Relaxed point defects in BaLa2O4 (Fd-3m)

Each is one defect in a periodic cell, named by the atoms that it adds and removes. Nearby atoms may have rearranged, and its site needn't be the most stable one. Unless it was free, the lattice is the bulk crystal's, which may come from another functional.

N in place of one O atom (Ba8La16NO31, charge +1, atomic moments summing to 1.4 μB), loosely relaxed in r2SCAN:
56
Lattice="0 0 10.494 0 -10.494 0 10.494 0 0" pbc="T T T"
La 5.234 -10.481 0.009
O 7.671 -10.294 0.196
O 5.446 -8.042 0.242
O 2.442 -5.056 0.228
O 0.203 -2.807 0.187
Ba 1.152 -9.317 1.173
Ba 6.552 -3.937 1.293
O 5.443 -10.25 2.448
O 7.734 -8.057 2.43
O 0.214 -5.02 2.424
O 2.457 -2.824 2.45
La 2.626 -5.116 2.635
La 10.459 -2.626 2.615
La 7.869 -0.024 2.619
La 5.401 -7.834 2.658
N 2.657 -7.728 2.764
O 5.038 -5.45 2.811
O 8.055 -2.443 2.805
O 10.286 -0.211 2.806
Ba 9.25 -6.548 3.942
Ba 3.957 -1.278 3.948
O 5.036 -7.678 5.043
O 2.801 -5.464 5.026
O 10.3 -2.428 5.043
O 8.069 -0.2 5.044
La 10.49 -10.492 5.246
La 7.87 -2.632 5.246
La 5.25 -5.238 5.251
O 2.443 -10.262 5.435
La 2.625 -7.855 5.377
O 7.673 -5.063 5.431
O 5.438 -2.814 5.441
O 0.215 -8.064 5.471
Ba 6.553 -9.198 6.551
Ba 1.302 -3.938 6.55
O 0.201 -10.301 7.684
O 2.456 -8.039 7.668
O 5.438 -5.048 7.676
O 7.68 -2.819 7.672
La 10.457 -7.875 7.866
La 7.872 -5.244 7.862
La 5.265 -2.616 7.874
La 2.622 -0.031 7.864
O 8.054 -7.686 8.046
O 10.302 -5.448 8.059
O 2.815 -2.438 8.052
O 5.042 -0.187 8.073
Ba 3.959 -6.542 9.214
Ba 9.165 -1.32 9.171
O 10.287 -7.684 10.28
O 8.068 -5.444 10.292
O 5.042 -2.416 10.304
O 2.798 -0.209 10.28
La 7.871 -7.869 10.464
La 10.489 -5.244 10.488
La 2.623 -2.626 10.457

N in place of one O atom (Ba8La16NO31, charge +3), loosely relaxed in r2SCAN:
56
Lattice="0 0 10.494 0 -10.494 0 10.494 0 0" pbc="T T T"
La 5.27 -10.49 0.001
La 2.628 -2.475 0.015
La 10.378 -5.28 0.075
O 7.673 -10.3 0.217
O 5.48 -8.045 0.19
O 0.258 -2.888 0.197
O 2.53 -6.246 0.696
Ba 1.142 -9.336 1.153
Ba 6.546 -3.916 1.341
N 2.784 -7.13 1.573
O 5.387 -10.189 2.427
O 7.614 -7.995 2.444
O 2.437 -2.688 2.445
O 0.281 -5.026 2.484
La 5.353 -7.802 2.608
La 10.419 -2.576 2.632
La 7.826 -10.484 2.655
O 8.036 -2.4 2.824
O 10.244 -0.176 2.812
O 4.964 -5.381 2.852
La 2.622 -4.907 2.972
Ba 9.186 -6.521 3.954
Ba 3.999 -1.236 3.986
O 4.983 -7.67 5.001
O 10.301 -2.395 5.038
O 8.055 -0.167 5.055
La 10.476 -10.468 5.244
O 2.81 -5.41 5.188
La 5.322 -5.232 5.299
La 7.872 -2.586 5.275
O 2.433 -10.225 5.412
O 0.231 -8.019 5.428
La 2.61 -7.85 5.394
O 7.704 -5.033 5.478
O 5.444 -2.822 5.474
Ba 6.547 -9.177 6.532
Ba 1.239 -3.882 6.641
O 2.457 -8.072 7.634
O 0.205 -10.283 7.694
O 5.5 -5.042 7.702
O 7.69 -2.799 7.703
La 2.619 -0.045 7.817
La 10.456 -7.867 7.865
La 7.915 -5.207 7.888
La 5.265 -2.613 7.896
O 8.049 -7.652 8.052
O 2.811 -2.454 8.134
O 5.03 -0.164 8.079
O 10.353 -5.446 8.184
Ba 4.116 -6.714 9.017
Ba 9.192 -1.327 9.2
O 10.261 -7.694 10.299
O 5.009 -2.436 10.342
O 2.776 -0.24 10.275
O 8.123 -5.429 10.374
La 7.87 -7.901 10.455

N in place of one O atom (Ba8La16NO31, atomic moments summing to 0.7 μB), relaxed in r2SCAN:
56
Lattice="0 0 10.494 0 -10.494 0 10.494 0 0" pbc="T T T"
La 5.245 -10.483 0
La 0.01 -5.244 0.002
O 7.685 -10.286 0.187
O 5.433 -8.044 0.211
O 2.449 -5.057 0.213
O 0.205 -2.804 0.185
Ba 1.218 -9.274 1.257
Ba 6.552 -3.939 1.295
O 5.465 -10.29 2.425
O 7.708 -8.057 2.43
O 0.198 -5.023 2.426
O 2.433 -2.778 2.431
La 5.301 -7.86 2.643
La 2.631 -5.186 2.644
La 10.482 -2.624 2.618
La 7.865 -0.01 2.619
O 5.056 -5.436 2.82
O 8.052 -2.441 2.8
O 10.277 -0.212 2.824
N 2.71 -7.775 2.868
Ba 9.222 -6.555 3.933
Ba 3.937 -1.267 3.934
O 5.062 -7.678 5.047
O 2.814 -5.429 5.047
O 8.052 -0.205 5.049
O 10.286 -2.438 5.051
La 2.606 -7.884 5.226
La 7.859 -2.633 5.232
La 5.242 -5.249 5.253
La 10.483 -0.006 5.256
O 7.678 -5.061 5.439
O 5.431 -2.814 5.437
O 2.414 -10.325 5.468
O 0.164 -8.075 5.47
Ba 6.562 -9.184 6.553
Ba 1.308 -3.929 6.554
O 2.45 -8.041 7.617
O 0.195 -10.295 7.696
O 5.447 -5.045 7.686
O 7.679 -2.812 7.669
La 10.488 -7.864 7.863
La 7.88 -5.239 7.865
La 5.252 -2.613 7.864
La 2.628 -0.004 7.86
O 8.061 -7.675 8.056
O 10.309 -5.435 8.063
O 2.818 -2.432 8.057
O 5.058 -0.186 8.061
Ba 3.938 -6.554 9.173
Ba 9.174 -1.315 9.176
O 10.29 -7.666 10.29
O 8.073 -5.433 10.295
O 5.057 -2.42 10.295
O 2.825 -0.2 10.286
La 7.871 -7.859 10.483
La 2.631 -2.618 10.484

N in place of one O atom (Ba8La16NO31, charge +2, atomic moments summing to 0.7 μB), loosely relaxed in r2SCAN:
56
Lattice="0 0 10.494 0 -10.494 0 10.494 0 0" pbc="T T T"
La 2.632 -2.619 0.032
La 5.244 -0.036 0.027
La 10.43 -5.34 0.098
O 7.648 -10.337 0.215
O 5.468 -8.112 0.205
O 0.243 -2.94 0.189
O 2.623 -5.293 0.418
N 2.554 -6.582 0.931
Ba 1.331 -9.149 1.234
Ba 6.544 -3.954 1.353
O 7.6 -7.996 2.45
O 5.376 -10.201 2.457
O 0.218 -5.013 2.517
O 2.434 -2.737 2.466
La 7.85 -10.485 2.639
La 5.353 -7.8 2.589
La 10.444 -2.568 2.602
O 8.042 -2.395 2.82
O 10.281 -0.132 2.772
O 4.984 -5.42 2.895
La 2.593 -4.991 2.917
Ba 9.175 -6.543 3.975
Ba 3.994 -1.279 3.992
O 4.999 -7.703 5.004
O 10.315 -2.402 5.025
O 8.076 -0.175 5.044
La 0.01 -10.477 5.225
O 2.817 -5.464 5.207
La 5.306 -5.252 5.312
La 7.886 -2.603 5.277
O 2.454 -10.252 5.436
O 0.26 -8.03 5.423
La 2.643 -7.873 5.466
O 7.708 -5.041 5.485
O 5.459 -2.835 5.476
Ba 6.536 -9.222 6.548
Ba 1.238 -3.92 6.636
O 0.187 -10.317 7.665
O 2.442 -8.112 7.681
O 5.507 -5.046 7.707
O 7.705 -2.806 7.708
La 10.444 -7.903 7.879
La 7.91 -5.223 7.913
La 5.272 -2.638 7.902
La 2.595 -0.085 7.879
O 8.043 -7.684 8.04
O 2.811 -2.477 8.122
O 5.014 -0.2 8.094
O 10.34 -5.486 8.18
Ba 4.052 -6.688 9.104
Ba 9.21 -1.333 9.226
O 10.244 -7.78 10.296
O 5.024 -2.464 10.347
O 2.755 -0.277 10.321
La 7.855 -7.932 10.446
O 8.103 -5.474 10.372

N in place of one O atom (Ba16La32NO63, charge -1), relaxed in r2SCAN:
112
Lattice="10.494 -10.494 0 10.494 0 10.494 0 -10.494 10.494" pbc="T T T"
O 7.683 -8.059 2.434
O 2.434 -2.811 2.434
La 10.495 -13.114 2.632
La 7.873 -10.492 2.631
La 5.253 -7.865 2.628
La 2.628 -5.24 2.628
O 10.285 -10.703 2.842
O 5.059 -5.434 2.82
Ba 9.214 -6.564 3.929
Ba 3.929 -1.279 3.93
O 10.297 -12.936 5.061
O 8.052 -10.69 5.061
O 5.06 -7.674 5.06
O 2.819 -5.434 5.06
La 10.494 -10.494 5.264
La 2.628 -7.866 5.253
La 5.252 -5.241 5.252
O 7.682 -5.056 5.438
O 5.438 -2.812 5.438
O 12.909 -10.343 5.476
O 10.645 -8.079 5.476
Ba 11.815 -14.417 6.571
Ba 6.571 -9.173 6.571
O 7.675 -13.312 7.675
O 10.682 -10.305 7.695
O 2.434 -8.059 7.682
O 12.915 -8.072 7.731
O 5.439 -5.055 7.682
O 7.68 -2.813 7.68
La 10.495 -18.356 7.873
La 15.74 -13.114 7.874
La 2.631 -10.492 7.873
La 13.119 -10.478 7.88
La 10.509 -7.868 7.878
La 7.874 -5.248 7.873
O 10.297 -15.927 8.052
O 13.321 -12.918 8.07
O 5.061 -10.691 8.052
O 15.56 -10.685 8.072
O 8.069 -7.666 8.069
O 10.303 -5.427 8.072
Ba 9.179 -11.808 9.179
Ba 3.929 -6.564 9.214
Ba 14.429 -6.558 9.178
Ba 9.185 -1.308 9.185
O 10.285 -18.147 10.285
O 8.051 -15.927 10.297
O 5.061 -12.936 10.297
O 15.561 -12.916 10.303
O 2.841 -10.703 10.285
O 13.326 -10.672 10.317
O 10.317 -7.662 10.316
O 8.071 -5.426 10.303
La 7.873 -18.356 10.495
La 10.493 -15.725 10.493
La 2.632 -13.114 10.495
La 13.119 -13.11 10.51
La 5.263 -10.494 10.494
La 15.744 -10.49 10.498
La 7.879 -7.867 10.509
La 10.498 -5.244 10.498
O 12.908 -15.513 10.645
O 5.476 -8.079 10.644
O 10.683 -13.293 10.683
O 7.695 -10.304 10.682
O 18.18 -10.296 10.692
O 15.935 -8.057 10.693
O 12.931 -5.052 10.693
O 10.692 -2.807 10.692
Ba 11.792 -19.689 11.792
Ba 6.571 -14.417 11.815
Ba 17.053 -14.428 11.81
Ba 11.811 -9.177 11.811
O 10.645 -15.512 12.908
O 12.916 -13.259 12.916
O 5.476 -10.341 12.909
O 15.936 -10.294 12.931
O 7.73 -8.072 12.916
O 10.694 -5.052 12.931
La 15.682 -18.371 13.108
La 13.109 -15.801 13.109
La 10.509 -13.109 13.12
La 7.878 -10.478 13.119
N 13.307 -18.175 13.308
O 15.565 -15.915 13.313
O 8.069 -12.918 13.321
O 18.558 -12.923 13.311
O 10.316 -10.671 13.326
O 13.318 -7.67 13.318
Ba 14.429 -11.809 14.429
Ba 9.178 -6.558 14.429
O 15.566 -18.169 15.565
O 13.313 -15.916 15.566
O 10.303 -12.916 15.561
O 8.071 -10.685 15.561
La 13.109 -18.372 15.683
La 15.729 -15.753 15.729
La 7.873 -13.114 15.74
La 18.36 -13.121 15.742
La 10.498 -10.49 15.744
O 18.176 -15.545 15.936
O 15.936 -13.306 15.936
O 12.931 -10.294 15.935
O 10.693 -8.057 15.935
Ba 17.053 -19.672 17.053
Ba 11.81 -14.428 17.054
O 15.936 -15.545 18.176
O 10.692 -10.296 18.18
La 18.36 -15.74 18.36
La 15.742 -13.121 18.36
O 18.558 -18.17 18.558
O 13.311 -12.923 18.558

As in place of one O atom (AsBa8La16O31, charge -1), loosely relaxed in r2SCAN:
56
Lattice="0 0 10.494 0 -10.494 0 10.494 0 0" pbc="T T T"
La 5.244 -10.452 0.041
La 0.034 -5.256 0.044
O 7.78 -10.28 0.215
O 5.55 -8.049 0.205
O 2.436 -4.931 0.204
O 0.201 -2.712 0.206
Ba 0.753 -9.741 0.752
Ba 6.569 -3.919 1.318
O 5.548 -10.282 2.446
O 7.773 -8.048 2.439
O 0.198 -4.937 2.442
O 2.433 -2.704 2.441
As 2.45 -8.019 2.466
La 10.478 -2.608 2.649
La 5.374 -7.83 2.661
La 2.663 -5.103 2.661
La 7.879 -0.004 2.658
O 5.075 -5.41 2.837
O 8.046 -2.436 2.826
O 10.232 -0.254 2.891
Ba 9.372 -6.606 3.886
Ba 3.888 -1.115 3.889
O 5.069 -7.656 5.079
O 2.832 -5.411 5.076
O 10.304 -2.396 5.104
O 8.089 -0.184 5.107
La 0.034 -10.446 5.241
La 7.862 -2.622 5.238
La 5.27 -5.22 5.276
La 2.654 -7.832 5.386
O 7.703 -5.056 5.432
O 5.429 -2.784 5.432
O 2.438 -10.285 5.555
O 0.198 -8.047 5.556
Ba 6.566 -9.175 6.571
Ba 1.312 -3.92 6.574
O 5.428 -5.058 7.711
O 7.651 -2.844 7.651
O 0.202 -10.285 7.779
O 2.432 -8.047 7.784
La 10.478 -7.842 7.885
La 7.866 -5.258 7.865
La 5.238 -2.624 7.866
La 2.647 -0.002 7.884
O 8.047 -7.669 8.05
O 10.304 -5.39 8.092
O 2.823 -2.436 8.052
O 5.1 -0.186 8.092
Ba 9.119 -1.365 9.125
Ba 3.883 -6.604 9.381
O 10.233 -7.603 10.238
O 2.896 -0.247 10.238
O 8.086 -5.385 10.302
O 5.1 -2.401 10.305
La 7.881 -7.836 10.483
La 2.644 -2.601 10.487

As in place of one O atom (AsBa8La16O31, charge +1), loosely relaxed in r2SCAN:
56
Lattice="0 0 10.494 0 -10.494 0 10.494 0 0" pbc="T T T"
La 2.664 -2.694 0.005
La 5.226 -0.021 0.019
O 5.525 -8.124 0.077
La 0.03 -5.42 0.206
O 0.262 -2.861 0.205
O 7.722 -10.346 0.252
O 2.555 -5.339 0.585
Ba 0.84 -9.684 0.832
Ba 6.59 -3.945 1.346
As 2.453 -7.141 1.391
O 5.379 -10.145 2.437
O 7.645 -7.98 2.407
O 2.435 -2.558 2.442
La 5.336 -7.729 2.545
O 0.215 -4.84 2.618
La 10.415 -2.528 2.607
La 7.798 -10.442 2.686
O 8.009 -2.366 2.833
O 10.189 -0.121 2.911
O 5.046 -5.316 2.952
La 2.661 -4.785 3.033
Ba 9.252 -6.553 3.917
Ba 4.029 -1.199 3.998
O 5.002 -7.711 4.957
O 10.294 -2.376 5.075
O 8.036 -0.182 5.11
La 10.466 -10.474 5.281
La 2.621 -7.874 5.322
O 2.845 -5.442 5.262
La 5.352 -5.299 5.345
La 7.871 -2.625 5.259
O 2.429 -10.266 5.432
O 0.24 -8.039 5.442
O 7.75 -5.062 5.495
O 5.445 -2.862 5.473
Ba 6.526 -9.167 6.556
Ba 1.23 -3.916 6.644
O 2.493 -8.105 7.584
O 5.54 -5.057 7.743
O 7.701 -2.827 7.686
O 0.234 -10.309 7.785
La 2.649 -0.074 7.845
La 10.477 -7.866 7.852
La 7.955 -5.231 7.944
La 5.275 -2.642 7.893
O 8.069 -7.657 7.991
O 2.831 -2.505 8.093
O 5.065 -0.211 8.078
O 10.403 -5.455 8.243
Ba 3.993 -6.652 9.137
Ba 9.161 -1.391 9.191
O 10.158 -7.775 10.178
O 2.832 -0.387 10.239
O 5.071 -2.471 10.331
La 7.844 -7.911 10.422
O 8.156 -5.453 10.391

As in place of one O atom (AsBa8La16O31, charge +3), loosely relaxed in r2SCAN:
56
Lattice="0 0 10.494 0 -10.494 0 10.494 0 0" pbc="T T T"
La 2.749 -2.635 0.002
La 5.396 -0.031 0.033
O 5.508 -8.085 0.183
O 2.437 -5.036 0.233
O 0.306 -2.559 0.244
O 8.05 -10.168 0.327
Ba 0.724 -9.807 0.41
Ba 6.599 -3.895 1.372
O 7.543 -7.885 2.432
O 0.185 -4.883 2.381
O 5.635 -10.257 2.471
O 2.504 -2.884 2.495
La 5.317 -7.851 2.565
La 2.597 -5.143 2.626
La 0.062 -2.56 2.64
La 7.972 -10.327 2.725
O 4.976 -5.482 2.761
O 8.178 -2.267 2.782
O 0.211 -10.453 3.118
As 0.678 -8.638 3.231
Ba 9.074 -6.331 3.824
Ba 3.923 -1.188 3.903
O 0.256 -8.224 4.997
O 5.045 -7.724 4.987
O 2.761 -5.604 4.991
O 10.318 -2.468 5.1
O 8.215 -0.176 5.142
La 5.212 -5.219 5.213
La 7.806 -2.604 5.178
La 2.787 -7.946 5.434
O 7.581 -5.003 5.407
O 5.387 -2.806 5.369
O 2.455 -10.345 5.616
La 0.053 -0.238 5.633
Ba 6.609 -9.165 6.546
Ba 1.424 -3.957 6.55
O 5.407 -5.06 7.619
O 7.648 -2.83 7.572
O 2.454 -8.021 7.692
La 10.491 -7.761 7.809
La 7.84 -5.214 7.826
La 5.263 -2.63 7.831
La 2.795 -10.49 7.953
O 0.272 -10.244 8.022
O 8.119 -7.64 8.014
O 10.316 -5.392 7.998
O 2.856 -2.409 8.103
O 5.188 -0.183 8.121
Ba 3.971 -6.535 9.236
Ba 9.032 -1.448 9.164
O 10.344 -7.545 10.082
O 8.119 -5.339 10.284
O 5.184 -2.429 10.288
La 7.895 -7.769 10.448
La 0.029 -5.153 10.433
O 3.03 -0.219 10.352

As in place of one O atom (AsBa8La16O31, atomic moments summing to 0.5 μB), relaxed in r2SCAN:
56
Lattice="0 0 10.494 0 -10.494 0 10.494 0 0" pbc="T T T"
La 5.24 -10.456 0.035
La 0.03 -5.241 0.046
O 7.797 -10.272 0.22
O 5.512 -8.038 0.227
O 0.223 -2.676 0.207
O 2.452 -4.989 0.255
Ba 0.678 -9.822 0.669
Ba 6.571 -3.923 1.323
O 0.215 -4.928 2.449
O 5.508 -10.262 2.455
As 2.284 -8.027 2.454
O 7.731 -8.036 2.454
O 2.455 -2.726 2.452
La 7.866 -10.492 2.664
La 5.385 -7.831 2.659
La 2.657 -5.05 2.694
La 10.477 -2.593 2.653
O 5.05 -5.431 2.827
O 8.054 -2.422 2.82
O 10.239 -0.226 2.888
Ba 9.372 -6.607 3.885
Ba 3.93 -1.18 3.932
O 5.045 -7.665 5.058
O 2.841 -5.399 5.09
O 10.316 -2.382 5.099
O 8.091 -0.183 5.104
La 0.029 -10.445 5.25
La 7.881 -2.629 5.233
La 5.292 -5.224 5.27
La 2.653 -7.797 5.438
O 7.714 -5.067 5.426
O 5.443 -2.795 5.427
O 2.453 -10.234 5.498
O 0.213 -8.044 5.566
Ba 6.57 -9.167 6.568
Ba 1.304 -3.913 6.581
O 7.651 -2.857 7.634
O 5.441 -5.063 7.698
O 0.223 -10.286 7.813
O 2.455 -8.039 7.762
La 10.479 -7.84 7.899
La 7.88 -5.259 7.862
La 5.254 -2.626 7.865
La 2.665 -0.016 7.866
O 8.055 -7.672 8.068
O 10.315 -5.395 8.109
O 2.836 -2.439 8.051
O 5.105 -0.187 8.09
Ba 9.085 -1.395 9.096
Ba 3.928 -6.563 9.314
O 2.887 -0.26 10.23
O 10.24 -7.602 10.267
O 8.093 -5.385 10.307
O 5.104 -2.4 10.305
La 7.867 -7.827 10.492
La 2.664 -2.623 10.474

As in place of one O atom (AsBa8La16O31, charge +2, atomic moments summing to 0.6 μB), loosely relaxed in r2SCAN:
56
Lattice="0 0 10.494 0 -10.494 0 10.494 0 0" pbc="T T T"
La 5.252 -10.483 0.022
La 2.683 -2.66 0.005
La 10.429 -5.263 0.114
O 5.513 -8.053 0.162
O 0.259 -2.78 0.218
O 7.761 -10.292 0.251
O 2.542 -5.513 0.519
Ba 0.739 -9.786 0.748
As 2.5 -7.236 1.23
Ba 6.541 -3.942 1.35
O 5.407 -10.168 2.441
O 7.66 -7.987 2.446
O 2.437 -2.612 2.445
O 0.249 -4.918 2.542
La 5.398 -7.771 2.6
La 10.426 -2.55 2.649
La 7.822 -10.47 2.686
O 8.026 -2.387 2.816
O 4.986 -5.374 2.906
O 10.22 -0.154 2.911
La 2.634 -4.836 2.982
Ba 9.254 -6.546 3.939
Ba 4.002 -1.196 3.988
O 4.998 -7.699 4.994
O 10.296 -2.387 5.077
O 8.043 -0.185 5.1
O 2.82 -5.447 5.213
La 7.864 -2.618 5.246
La 10.456 -10.477 5.297
La 2.609 -7.883 5.335
La 5.322 -5.266 5.313
O 2.41 -10.269 5.453
O 0.225 -8.041 5.48
O 7.72 -5.06 5.46
O 5.436 -2.84 5.454
Ba 6.552 -9.169 6.556
Ba 1.252 -3.899 6.638
O 2.477 -8.092 7.584
O 5.531 -5.024 7.696
O 7.687 -2.821 7.656
O 0.229 -10.271 7.839
La 10.487 -7.84 7.887
La 7.931 -5.219 7.888
La 5.28 -2.612 7.878
La 2.645 -0.058 7.854
O 8.071 -7.647 8.037
O 2.841 -2.485 8.108
O 5.063 -0.172 8.097
O 10.366 -5.415 8.204
Ba 4.075 -6.667 9.016
Ba 9.122 -1.384 9.156
O 10.216 -7.647 10.288
O 5.071 -2.433 10.33
O 2.847 -0.377 10.273
La 7.856 -7.869 10.448
O 8.116 -5.4 10.358

Sr in place of one La atom (Ba8La15O32Sr, charge +1), loosely relaxed in r2SCAN:
56
Lattice="0 0 10.494 0 -10.494 0 10.494 0 0" pbc="T T T"
La 5.216 -10.449 0.041
La 2.653 -2.612 0.038
O 7.666 -10.293 0.156
O 0.203 -2.839 0.193
O 5.469 -7.993 0.313
O 2.47 -5.06 0.253
Ba 1.335 -9.144 1.332
Ba 6.657 -3.876 1.299
O 7.772 -8.123 2.389
O 0.238 -5.1 2.396
O 5.47 -10.216 2.497
O 2.46 -2.851 2.478
La 0.013 -2.588 2.621
La 7.912 0 2.585
La 2.495 -5.239 2.68
O 8.105 -2.372 2.728
La 5.349 -7.896 2.765
O 2.919 -7.605 2.809
O 10.343 -0.199 2.83
O 6.123 -5.458 3.337
Ba 9.196 -6.617 3.837
Ba 3.92 -1.263 3.967
O 7.161 -5.037 4.379
O 2.607 -5.478 5.029
O 10.184 -2.499 5.03
O 8.002 -0.279 5.026
O 4.968 -7.787 5.124
La 7.731 -2.599 5.152
La 2.59 -7.91 5.261
La 10.459 -0.042 5.281
O 0.118 -8.127 5.431
O 2.362 -10.343 5.478
Sr 4.982 -5.247 5.515
O 5.371 -2.711 5.527
Ba 6.528 -9.237 6.575
Ba 1.264 -3.879 6.574
O 7.69 -2.895 7.58
O 0.146 -10.314 7.697
O 2.381 -8.063 7.687
La 10.46 -7.879 7.843
O 5.465 -5.02 7.895
La 5.24 -2.588 7.905
La 2.59 0.001 7.906
O 8.019 -7.648 8.033
O 10.243 -5.433 8.021
La 7.814 -5.261 8.001
O 2.811 -2.43 8.117
O 5.018 -0.155 8.137
Ba 3.919 -6.615 9.236
Ba 9.164 -1.353 9.164
O 10.304 -7.665 10.291
O 8.097 -5.396 10.257
O 2.802 -0.177 10.346
La 0.059 -5.253 10.433
O 5.065 -2.364 10.377
La 7.876 -7.903 10.482

Sr in place of one La atom (Ba8La15O32Sr, charge +3), loosely relaxed in r2SCAN:
56
Lattice="0 0 10.494 0 -10.494 0 10.494 0 0" pbc="T T T"
La 5.215 -10.456 0.035
La 2.646 -2.618 0.037
O 7.659 -10.292 0.173
O 0.196 -2.833 0.207
O 5.464 -8.002 0.317
O 2.467 -5.058 0.269
Ba 1.329 -9.147 1.327
Ba 6.655 -3.848 1.26
O 7.753 -8.13 2.42
O 0.227 -5.089 2.408
O 5.472 -10.222 2.501
O 2.452 -2.863 2.48
La 7.925 -10.488 2.579
La 0.01 -2.598 2.623
La 5.311 -7.926 2.748
La 2.479 -5.242 2.672
O 2.9 -7.598 2.809
O 8.072 -2.356 2.751
O 10.339 -0.203 2.841
O 6.168 -5.461 3.311
Ba 9.243 -6.651 3.85
Ba 3.929 -1.28 3.966
O 7.168 -5.053 4.301
O 2.615 -5.479 5.03
O 10.167 -2.496 5.039
O 8.006 -0.271 5.027
O 4.98 -7.749 5.116
La 7.739 -2.568 5.184
La 2.601 -7.914 5.266
La 10.466 -0.043 5.288
O 0.15 -8.125 5.438
O 2.378 -10.337 5.481
Sr 4.976 -5.241 5.519
O 5.389 -2.732 5.511
Ba 6.521 -9.224 6.576
Ba 1.248 -3.874 6.573
O 7.686 -2.895 7.593
O 0.164 -10.311 7.694
O 2.389 -8.076 7.691
La 10.466 -7.882 7.855
O 5.466 -5.019 7.881
La 5.239 -2.586 7.899
La 2.601 -0.004 7.908
O 8.017 -7.64 8.043
O 10.233 -5.435 8.022
La 7.819 -5.253 8.002
O 2.803 -2.432 8.113
O 5.022 -0.161 8.136
Ba 3.924 -6.616 9.241
Ba 9.169 -1.348 9.159
O 10.291 -7.652 10.3
O 8.089 -5.399 10.252
O 2.8 -0.189 10.336
La 0.049 -5.243 10.444
O 5.065 -2.374 10.354
La 7.865 -7.89 10.482

Sr in place of one La atom (Ba8La15O32Sr, atomic moments summing to 0.9 μB), loosely relaxed in r2SCAN:
56
Lattice="0 0 10.494 0 -10.494 0 10.494 0 0" pbc="T T T"
La 7.868 -7.879 0.008
La 10.487 -5.251 0.012
La 2.611 -2.613 0.016
La 5.239 -0.003 0.013
O 7.678 -10.303 0.203
O 5.452 -8.076 0.197
O 2.415 -5.042 0.199
O 0.182 -2.818 0.204
Ba 1.308 -9.179 1.323
Ba 6.535 -3.94 1.295
O 5.455 -10.305 2.434
O 7.696 -8.066 2.443
O 0.187 -5.046 2.436
O 2.421 -2.797 2.445
La 5.25 -7.855 2.647
La 2.638 -5.239 2.639
La 10.485 -2.62 2.633
La 7.872 -0.009 2.625
O 5.019 -5.455 2.73
O 2.813 -7.677 2.823
O 8.056 -2.439 2.804
O 10.3 -0.194 2.823
Ba 9.205 -6.554 3.945
Ba 3.946 -1.289 3.941
O 5.02 -7.772 5.047
O 2.712 -5.469 5.033
O 10.293 -2.425 5.059
O 8.062 -0.194 5.052
La 7.844 -2.632 5.245
La 2.64 -7.864 5.261
Sr 5.241 -5.246 5.256
La 10.486 -0.002 5.256
O 2.414 -10.306 5.457
O 0.189 -8.071 5.451
O 7.769 -5.028 5.476
O 5.463 -2.722 5.464
Ba 6.535 -9.205 6.568
Ba 1.279 -3.94 6.563
O 0.182 -10.301 7.688
O 2.422 -8.057 7.703
O 7.674 -2.817 7.683
O 5.462 -5.038 7.783
La 2.611 -10.488 7.886
La 10.485 -7.874 7.881
La 7.842 -5.255 7.871
La 5.235 -2.64 7.866
O 8.055 -7.698 8.072
O 10.295 -5.447 8.081
O 2.789 -2.431 8.072
O 5.029 -0.188 8.084
Ba 3.946 -6.56 9.216
Ba 9.175 -1.316 9.189
O 10.297 -7.682 10.309
O 8.065 -5.451 10.31
O 5.029 -2.422 10.318
O 2.803 -0.19 10.308

Sr in place of one La atom (Ba8La15O32Sr, charge +2, atomic moments summing to 0.9 μB), loosely relaxed in r2SCAN:
56
Lattice="0 0 10.494 0 -10.494 0 10.494 0 0" pbc="T T T"
La 5.217 -10.45 0.027
La 2.639 -2.61 0.031
O 7.669 -10.29 0.168
O 0.193 -2.831 0.213
O 5.463 -8 0.316
O 2.465 -5.056 0.256
Ba 6.651 -3.847 1.238
Ba 1.334 -9.148 1.324
O 7.754 -8.129 2.438
O 0.219 -5.094 2.407
O 5.472 -10.242 2.499
O 2.449 -2.864 2.48
La 0.02 -2.596 2.627
La 7.934 0.001 2.568
La 5.3 -7.963 2.749
La 2.474 -5.256 2.672
O 8.057 -2.369 2.746
O 2.914 -7.621 2.81
O 10.337 -0.206 2.827
O 6.198 -5.491 3.321
Ba 9.263 -6.65 3.848
Ba 3.913 -1.282 3.978
O 7.161 -5.01 4.278
O 2.617 -5.474 5.023
O 10.181 -2.494 5.034
O 8.002 -0.254 5.024
O 4.989 -7.738 5.104
La 7.748 -2.532 5.198
La 2.595 -7.902 5.275
La 10.473 -0.046 5.281
O 0.129 -8.13 5.435
O 2.369 -10.332 5.477
Sr 4.964 -5.244 5.528
O 5.392 -2.751 5.511
Ba 6.521 -9.213 6.579
Ba 1.264 -3.889 6.578
O 7.684 -2.876 7.586
O 0.15 -10.313 7.692
O 2.385 -8.069 7.695
La 10.466 -7.885 7.858
O 5.469 -5.021 7.877
La 5.225 -2.592 7.903
La 2.591 -0.006 7.913
O 8.017 -7.635 8.047
O 10.239 -5.438 8.028
La 7.82 -5.24 8.018
O 2.805 -2.437 8.115
O 5.025 -0.163 8.134
Ba 3.915 -6.605 9.232
Ba 9.17 -1.346 9.164
O 10.283 -7.657 10.304
O 8.085 -5.398 10.272
O 2.807 -0.184 10.347
La 0.059 -5.245 10.436
O 5.069 -2.369 10.369
La 7.867 -7.899 10.478
